Hexagonal BaCu3B2 from first principles

BaCu3B2 was built from BaRh3B2 (P6/mmm; itself a constructed crystal) by replacing Rh by Cu.

Method
The geometry is from r2SCAN (our DFT code, 500 eV cutoff) under symmetry constraints. Values from PBEsol (our DFT code) follow a separate relaxation.

Computing times, on virtual CPUs of a shared AMD EPYC server
Method | k-points | One run
r2SCAN (our DFT code) | 7×7×12 | 44 s on 1 CPU
PBEsol (our DFT code) | 7×7×12 | 33 s on 1 CPU
TM (VASP) | 7×7×12 | not given
r2SCAN+SOC (our DFT code) | 7×7×12 | 74 s on 1 CPU
HSE06 (our DFT code) | 6×6×10 | 64 s on 4 CPUs
One run is the wall time to compute the 6-atom cell from scratch, at fixed geometry with those k-points, plus any analysis of its bands, orbitals and charges, which differs between methods.

The plasma energy is the unscreened one, from the bands' slopes on the Fermi surface, which was sampled on a fine grid of its own, and not on the k-mesh. It is not the plasmon's energy, which is shifted by transitions between bands. Among metals that have been measured, Drude fits to optical data mostly come within 10% of such values for simple and noble metals. They are up to about 40% lower for transition metals and their compounds, and lower still for strongly correlated ones. The mean over directions is a root mean square. The product ρλ of resistivity and mean free path follows from the Fermi surface alone, which was sampled on a fine grid of its own, and not on the k-mesh. It assumes one mean free path λ for all electrons, and gives neither ρ nor λ by itself. The smaller it is, the less resistivity a thin film's or wire's surfaces add. As a guide to real films it is rough: among metals that have been measured, fits to resistivity against thickness match it for some, and are larger for most, at times tenfold. The mean over directions is a harmonic one.

Properties
Property | r2SCAN | PBEsol
Formation energy (eV/atom) | 0.337 | 0.289
Volume per atom (Å³) | 13.42 | 13.04
Drude plasma energy (mean over directions), in eV | 4.64 | 4.62
Resistivity times mean free path, ρλ (mean over directions), in 10⁻¹⁶ Ω m² | 13.5 | 13.2

It has no band gap in r2SCAN. It has none in HSE06 either.

Stability
At 0 K, PBEsol finds an imaginary vibration in a supercell of 96 atoms, which may only come from too few k-points. In r2SCAN it is unstable against its elements.

Structure
data_BaCu3B2
_symmetry_space_group_name_H-M 'P6/mmm'
_symmetry_Int_Tables_number 191
_cell_length_a 5.659
_cell_length_b 5.659
_cell_length_c 2.904
_cell_angle_alpha 90
_cell_angle_beta 90
_cell_angle_gamma 120
loop_
_atom_site_label
_atom_site_fract_x
_atom_site_fract_y
_atom_site_fract_z
B1 0.3333 0.6667 0
Cu1 0 0.5 0.5
Ba1 0 0 0